Relaxed surfaces of Cd2ZnMgSb4 (Pc)

Miller indices refer to the conventional cell with roughly a = 6.4 Å, b = 8.2 Å, c = 8.5 Å, beta = 90.2°. A slab's termination, or an adsorbate's site, needn't be the most stable one. Unless it was free, the lattice is the bulk crystal's, which may come from another functional.

A (001) slab (8 Cd, 4 Mg, 16 Sb and 4 Zn atoms), relaxed in r2SCAN with the first 16 atoms held:
32
Lattice="6.3886 0 0 0 8.2111 0 0 0 29.4722" pbc="T T F"
Cd 2.901 1.011 11.445
Cd 0.291 5.085 11.461
Sb 4.08 6.646 11.691
Sb 5.414 2.612 11.866
Sb 2.336 5.386 13.524
Sb 0.94 1.394 13.552
Zn 3.403 2.923 13.722
Mg 6.172 7.012 13.773
Cd 0.292 3.126 15.716
Cd 2.902 7.201 15.699
Sb 4.081 1.565 15.945
Sb 5.415 5.599 16.121
Sb 2.337 2.825 17.778
Sb 0.941 6.817 17.807
Mg 6.173 1.199 18.027
Zn 3.404 5.288 17.977
Sb 4.02 1.672 7.256
Sb 5.478 5.708 7.353
Cd 6.327 3.18 8.036
Cd 3.228 7.353 7.999
Sb 2.421 2.825 9.301
Sb 0.828 6.808 9.301
Zn 3.827 5.06 9.481
Mg 5.617 0.848 9.62
Cd 2.702 0.869 19.942
Cd 0.59 4.814 19.909
Sb 4.099 6.659 20.13
Sb 5.403 2.574 20.375
Mg 0.253 7.312 21.26
Zn 3.004 3.164 21.474
Sb 2.404 5.577 22.106
Sb 0.945 1.57 22.221

A (010) slab (8 Cd, 4 Mg, 16 Sb and 4 Zn atoms), relaxed in r2SCAN:
32
Lattice="6.3886 0 0 -0.0022 8.5094 0 0 0 28.8439" pbc="T T F"
Sb 5.304 0.657 7.244
Sb 2.249 3.415 7.225
Cd 0.377 5.285 8.13
Zn 3.513 7.426 8.113
Sb 4.013 4.969 8.839
Sb 0.895 7.904 8.926
Mg 0.045 2.513 9.087
Cd 3.186 1.518 9.182
Cd 2.825 5.441 11.377
Mg 6.125 7.466 11.504
Sb 0.866 3.343 11.717
Sb 4.043 1.029 11.875
Sb 5.36 5.075 12.878
Sb 2.283 7.69 13.096
Zn 3.327 3.215 13.271
Cd 0.215 1.221 13.492
Cd 0.214 5.475 15.352
Zn 3.326 7.469 15.573
Sb 2.284 3.435 15.748
Sb 5.361 0.821 15.966
Sb 4.042 5.284 16.969
Sb 0.865 7.597 17.127
Mg 6.127 3.211 17.34
Cd 2.826 1.186 17.467
Cd 3.185 5.773 19.662
Mg 0.044 6.768 19.757
Sb 0.896 3.65 19.918
Sb 4.014 0.714 20.005
Cd 0.379 1.03 20.713
Zn 3.514 3.171 20.731
Sb 5.303 4.911 21.6
Sb 2.248 7.669 21.619

A (100) slab (8 Cd, 4 Mg, 16 Sb and 4 Zn atoms), relaxed in r2SCAN with the first 16 atoms held:
32
Lattice="8.2111 0 0 0 8.5094 0 0 0 25.8231" pbc="T T F"
Sb 2.825 0.891 10.5
Sb 5.386 5.146 10.5
Cd 1.011 3.067 11.066
Cd 7.201 7.322 11.066
Zn 5.288 1.09 11.567
Zn 2.923 5.345 11.567
Sb 6.646 3.314 12.244
Sb 1.565 7.568 12.244
Sb 2.612 3.489 13.579
Sb 5.599 7.744 13.579
Mg 1.199 1.141 14.336
Mg 7.012 5.396 14.336
Cd 5.085 3.084 14.845
Cd 3.126 7.339 14.845
Sb 6.817 0.921 15.493
Sb 1.394 5.176 15.493
Sb 2.653 3.465 6.87
Sb 5.558 7.719 6.87
Mg 1.164 1.587 8.242
Mg 7.047 5.842 8.242
Cd 4.805 2.945 8.553
Cd 3.406 7.2 8.553
Sb 6.725 0.817 8.946
Sb 1.487 5.072 8.946
Sb 2.68 0.877 16.988
Sb 5.531 5.132 16.988
Cd 0.674 2.974 17.349
Cd 7.538 7.229 17.349
Zn 5.148 1.645 17.55
Zn 3.064 5.899 17.55
Sb 6.584 3.314 18.929
Sb 1.627 7.569 18.929

A (111) slab (12 Cd, 6 Mg, 24 Sb and 6 Zn atoms), relaxed in r2SCAN with the first 19 atoms held:
48
Lattice="10.4037 0 0 3.9217 9.8902 0 0 0 27.2097" pbc="T T F"
Mg 7.561 5.443 11.343
Cd 8.77 2.647 11.528
Zn 2.085 5.234 11.597
Sb 1.095 2.731 12.182
Mg 5.667 9.854 12.245
Zn 10.621 9.634 12.517
Sb 9.141 7.326 12.772
Sb 13.22 9.122 12.993
Sb 5.211 1.809 13.393
Sb 7.276 3.693 13.809
Sb 2.741 6.449 13.909
Cd 5.497 5.905 14.343
Sb 7.004 8.388 14.289
Cd 10.315 5.694 14.732
Sb 11.284 3.03 14.984
Cd 10.383 0.308 15.445
Mg 3.638 2.874 15.681
Cd 4.847 0.077 15.866
Zn 8.565 2.664 15.936
Sb 4.839 5.423 7.459
Cd 12.942 7.007 7.861
Sb 9.255 0.012 8.19
Zn 6.211 7.362 8.253
Sb 2.875 1.924 8.472
Mg 5.567 2.957 8.664
Zn 10.659 2.245 8.819
Sb 8.956 4.274 8.967
Sb 10.977 6.142 9.594
Sb 6.899 9.296 9.717
Sb 7.165 0.955 9.879
Cd 9.556 8.464 10.045
Sb 4.766 5.59 10.444
Cd 3.854 8.426 10.36
Cd 3.781 2.79 11.107
Sb 7.572 0.127 16.627
Mg 12.741 7.377 16.557
Zn 6.652 7.005 16.836
Sb 4.99 4.887 17.214
Sb 9.156 6.362 17.254
Sb 5.243 9.044 17.734
Sb 3.269 1.24 18.141
Cd 1.563 3.606 18.226
Sb 8.989 3.784 18.353
Cd 6.132 2.739 18.632
Mg 10.15 1.144 18.742
Sb 2.948 5.925 18.936
Cd 10.832 7.749 18.941
Sb 7.537 0.481 19.54
